Relaxed structures: β-In0.5Ga1.5O3/β-Al0.75In0.25GaO3 on β-In0.25Ga1.75O3(001)

Each layer is strained to the substrate's lattice, and an alloy is one ordered cell. In a superlattice, the layers' middles were held while the interfaces relaxed.

A superlattice of the two layers (Al7Ga25In8O60), relaxed in r2SCAN:
100
Lattice="12.436 0 0 0 3.086 0 5.6758 0 28.5859" pbc="T T T"
O 8.251 1.543 0.492
O 1.799 0 0.649
Ga 4.665 1.543 1.134
Ga 11.127 0 1.202
O 5.67 0 1.344
O 12.114 1.543 1.481
Al 1.514 1.543 1.748
In 7.776 0 1.793
O 3.329 1.543 2.425
O 9.832 0 2.577
O 1.383 0 3.154
O 7.678 1.543 3.319
Al 3.202 0 3.773
Al 9.627 1.543 3.94
O 5.108 0 4.036
O 11.479 1.543 4.211
Ga 6.109 1.543 4.347
Ga 12.465 0 4.473
O 2.946 1.543 4.865
O 9.35 0 5.027
O 6.742 1.543 6.039
O 12.896 0 6.27
Ga 3.274 1.543 6.668
Ga 9.762 0 6.826
O 4.25 0 6.96
O 10.756 1.543 7.099
In 6.366 0 7.369
Al 12.587 1.543 7.38
O 1.961 1.543 8.008
O 8.432 0 8.157
O 12.445 0 8.76
O 6.293 1.543 8.908
Al 14.273 0 9.369
Al 8.227 1.543 9.534
O 3.725 0 9.648
O 10.089 1.543 9.799
Ga 4.727 1.543 9.945
Ga 11.071 0 10.057
O 14.012 1.543 10.454
O 7.946 0 10.608
O 5.32 1.543 11.652
O 11.472 0 11.848
Ga 14.368 1.543 12.237
Ga 8.361 0 12.404
O 2.862 0 12.628
O 9.331 1.543 12.663
Al 11.144 1.543 12.946
In 4.989 0 12.996
O 12.997 1.543 13.493
O 7.058 0 13.74
O 10.94 0 14.298
O 4.946 1.543 14.52
In 13 0 15.025
Ga 6.865 1.543 15.177
O 15.076 0 15.482
O 8.754 1.543 15.474
Ga 9.724 0 15.724
Ga 3.606 1.543 15.784
O 6.51 0 16.32
O 12.516 1.543 16.34
O 10.131 0 17.526
O 4.147 1.543 17.503
Ga 6.924 0 18.126
Ga 13.051 1.543 18.062
O 14.009 0 18.377
O 7.885 1.543 18.372
Ga 9.772 1.543 18.67
In 16.102 0 18.82
O 11.702 1.543 19.315
O 5.719 0 19.557
O 9.587 0 20.101
O 16.04 1.543 20.343
In 11.64 0 20.838
Ga 5.534 1.543 20.988
O 13.733 0 21.282
O 7.421 1.543 21.287
Ga 8.383 0 21.543
Ga 14.693 1.543 21.606
O 5.189 0 22.145
O 11.187 1.543 22.169
O 15.238 1.543 23.327
O 8.799 0 23.352
Ga 11.731 1.543 23.89
Ga 5.606 0 23.953
O 12.699 0 24.201
O 6.564 1.543 24.203
Ga 8.449 1.543 24.508
In 14.792 0 24.653
O 10.382 1.543 25.15
O 16.848 0 25.401
O 8.259 0 25.931
O 14.741 1.543 26.17
In 10.3 0 26.674
Ga 16.682 1.543 26.826
O 12.396 0 27.059
O 6.132 1.543 27.14
Ga 7.094 0 27.412
Ga 13.352 1.543 27.376
O 16.359 0 27.991
O 9.791 1.543 27.992
